Relaxed surfaces of Sc7Se3S5 (R3m)

Miller indices refer to the conventional cell with roughly a = 7.4 Å, c = 18.2 Å. A slab's termination, or an adsorbate's site, needn't be the most stable one. Unless it was free, the lattice is the bulk crystal's, which may come from another functional.

A (01-12) slab (10 S, 14 Sc and 6 Se atoms), relaxed in r2SCAN with the first 15 atoms held:
30
Lattice="7.4619 0 0 0 7.475 0 0 0 22.8928" pbc="T T F"
Sc 1.811 1.832 10.013
Sc 5.651 1.832 10.013
Se 3.731 3.758 10.046
S 0 0.018 10.077
S 3.731 0.028 10.098
S 0 3.764 10.097
Sc 1.825 5.684 10.162
Sc 5.637 5.684 10.162
Se 1.833 1.863 12.733
Se 5.629 1.863 12.733
Sc 0 3.863 12.745
S 1.875 5.621 12.731
S 5.587 5.621 12.731
Sc 3.731 7.39 12.732
Sc 3.731 3.794 12.753
Se 1.862 5.626 7.329
Se 5.6 5.626 7.329
S 1.809 1.826 7.398
S 5.652 1.826 7.398
Sc 0 0.03 7.591
Sc 3.731 0.091 7.646
Sc 0 3.671 7.648
Sc 1.906 5.602 15.183
Sc 5.556 5.602 15.183
Sc 1.902 1.949 15.27
Sc 5.56 1.949 15.27
S 3.731 0.031 15.442
S 0 3.784 15.447
S 3.731 3.774 15.51
Se 0 0.032 15.956

A (01-12) slab (10 S, 14 Sc and 6 Se atoms), relaxed in r2SCAN with the first 15 atoms held:
30
Lattice="7.4619 0 0 0 7.475 0 0 0 22.921" pbc="T T F"
Se 1.833 1.863 10.17
Se 5.629 1.863 10.17
Sc 3.731 3.794 10.19
Sc 0 3.863 10.181
S 1.875 5.621 10.168
S 5.587 5.621 10.168
Sc 3.731 7.39 10.168
Sc 1.92 5.583 12.731
Sc 5.542 5.583 12.731
Se 0 0.034 12.764
S 3.731 0.04 12.814
S 0 3.779 12.815
S 3.731 3.768 12.795
Sc 1.906 1.96 12.879
Sc 5.556 1.96 12.879
S 0 0.022 7.157
Se 3.731 3.768 7.22
S 3.731 0.019 7.455
S 0 3.771 7.458
Sc 1.808 1.834 7.636
Sc 5.654 1.834 7.636
Sc 1.808 5.694 7.724
Sc 5.654 5.694 7.724
Sc 0 0.045 15.34
Sc 3.731 0.111 15.259
Sc 0 3.695 15.259
S 1.813 1.85 15.499
S 5.649 1.85 15.499
Se 1.869 5.639 15.578
Se 5.593 5.639 15.578
